Relaxed crystal structures

BaSn3O4 (P-62c), relaxed in r2SCAN+rVV10:
{"group": "P-62c", "cell": {"a": 7.619, "c": 6.039}, "sites": [["Ba", "2c", "1/3", "2/3", 0.25], ["Sn", "6h", 0.3437, 0.1637, 0.25], ["O", "2d", "2/3", "1/3", 0.25], ["O", "6g", 0.3818, 0, 0]]}

Sn3WO6 (C2/c), relaxed in r2SCAN+rVV10:
{"group": "C2/c", "cell": {"a": 12.684, "b": 8.04, "c": 13.693, "beta": 111.49}, "sites": [["Sn", "8f", 0.0733, 0.1262, 0.1171], ["Sn", "8f", 0.1624, 0.4364, 0.3721], ["Sn", "8f", 0.1668, 0.1494, 0.8844], ["W", "8f", 0.0792, 0.3689, 0.5913], ["O", "8f", 0.0441, 0.1453, 0.5432], ["O", "8f", 0.0455, 0.4004, 0.0796], ["O", "8f", 0.0634, 0.3568, 0.8799], ["O", "8f", 0.1707, 0.3417, 0.722], ["O", "8f", 0.1869, 0.3926, 0.5307], ["O", "8f", 0.2101, 0.1407, 0.0596]]}

Sn3WO6 (P63), relaxed in r2SCAN+rVV10:
{"group": "P6_3", "cell": {"a": 9.056, "c": 4.85}, "sites": [["W", "2b", "1/3", "2/3", 0.25], ["Sn", "6c", 0.6447, 0.6885, 0.7155], ["O", "6c", 0.4133, 0.5362, 0.4847], ["O", "6c", 0.5313, 0.7614, 0.0445]]}

KSnO2 (P21/c), relaxed in r2SCAN+rVV10:
{"group": "P2_1/c", "cell": {"a": 6.644, "b": 6.443, "c": 13.515, "beta": 105.22}, "sites": [["K", "4e", 0.2795, 0.1502, -0.0092], ["K", "4e", 0.4651, 0.603, 0.2138], ["Sn", "4e", -0.0056, 0.6054, 0.25], ["Sn", "4e", 0.1755, 0.6591, -0.0351], ["O", "4e", 0.0136, 0.5886, 0.0954], ["O", "4e", 0.0281, 0.1176, 0.1027], ["O", "4e", 0.2154, 0.8533, 0.2953], ["O", "4e", 0.2105, 0.3591, 0.2885]]}

HfSn2O4 (P42/mbc), relaxed in r2SCAN+rVV10:
{"group": "P4_2/mbc", "cell": {"a": 8.704, "c": 6.248}, "sites": [["Hf", "4d", 0, 0.5, 0.25], ["Sn", "8h", 0.1518, 0.1655, 0], ["O", "8g", 0.3303, 0.8303, 0.25], ["O", "8h", 0.1004, 0.623, 0]]}
